Relaxed crystal structures

MnTiO3 (Pnma), relaxed in r2SCAN+U:
{"group": "Pnma", "cell": {"a": 5.35, "b": 7.494, "c": 5.158}, "sites": [["Mn", "4c", 0.0527, 0.25, 0.4874], ["Ti", "4a", 0, 0, 0], ["O", "4c", 0.4545, 0.25, 0.6146], ["O", "8d", 0.1946, 0.5602, 0.6904]]}

CdMnO3 (Pnma), relaxed in r2SCAN+U:
{"group": "Pnma", "cell": {"a": 5.3, "b": 7.437, "c": 5.229}, "sites": [["Cd", "4c", 0.0413, 0.25, 0.4902], ["Mn", "4a", 0, 0, 0], ["O", "4c", 0.4741, 0.25, 0.5907], ["O", "8d", 0.2074, 0.5476, 0.7049]]}

SrMnO3 (Pm-3m), relaxed in r2SCAN+U:
{"group": "Pm-3m", "cell": {"a": 3.798}, "sites": [["Sr", "1a", 0, 0, 0], ["Mn", "1b", 0.5, 0.5, 0.5], ["O", "3c", 0, 0.5, 0.5]]}

LuMnO3 (Pnma), relaxed in r2SCAN+U:
{"group": "Pnma", "cell": {"a": 5.774, "b": 7.328, "c": 5.205}, "sites": [["Lu", "4c", 0.0849, 0.25, 0.4808], ["Mn", "4a", 0, 0, 0], ["O", "4c", 0.4536, 0.25, 0.6252], ["O", "8d", 0.1709, 0.5587, 0.6975]]}

MnVO3 (Pnma), relaxed in r2SCAN+U:
{"group": "Pnma", "cell": {"a": 5.212, "b": 7.501, "c": 5.118}, "sites": [["Mn", "4c", 0.0483, 0.25, 0.4932], ["V", "4a", 0, 0, 0], ["O", "4c", 0.4509, 0.25, 0.61], ["O", "8d", 0.2023, 0.5575, 0.6798]]}

MnTcO3 (Pnma), relaxed in r2SCAN+U:
{"group": "Pnma", "cell": {"a": 5.363, "b": 7.624, "c": 5.255}, "sites": [["Mn", "4c", 0.0551, 0.25, 0.4892], ["Tc", "4a", 0, 0, 0], ["O", "4c", 0.4373, 0.25, 0.625], ["O", "8d", 0.1895, 0.5653, 0.6849]]}

MnSnO3 (Pnma), relaxed in r2SCAN+U:
{"group": "Pnma", "cell": {"a": 5.494, "b": 7.812, "c": 5.354}, "sites": [["Mn", "4c", 0.0452, 0.25, 0.4924], ["Sn", "4a", 0, 0, 0], ["O", "4c", 0.4326, 0.25, 0.6255], ["O", "8d", 0.1858, 0.5669, 0.6811]]}

CaMnO3 (R-3), relaxed in r2SCAN+U:
{"group": "R-3", "cell": {"a": 5.159, "c": 15.006}, "sites": [["Ca", "6c", 0, 0, 0.1341], ["Mn", "6c", 0, 0, 0.3381], ["O", "18f", 0.0115, 0.3972, 0.9286]]}

CaMnO3 (Cmcm), relaxed in r2SCAN+U:
{"group": "Cmcm", "cell": {"a": 2.936, "b": 9.818, "c": 7.163}, "sites": [["Ca", "4c", 0, 0.2568, 0.25], ["Mn", "4a", 0, 0, 0], ["O", "4c", 0, 0.9361, 0.25], ["O", "8f", 0, 0.6245, 0.452]]}
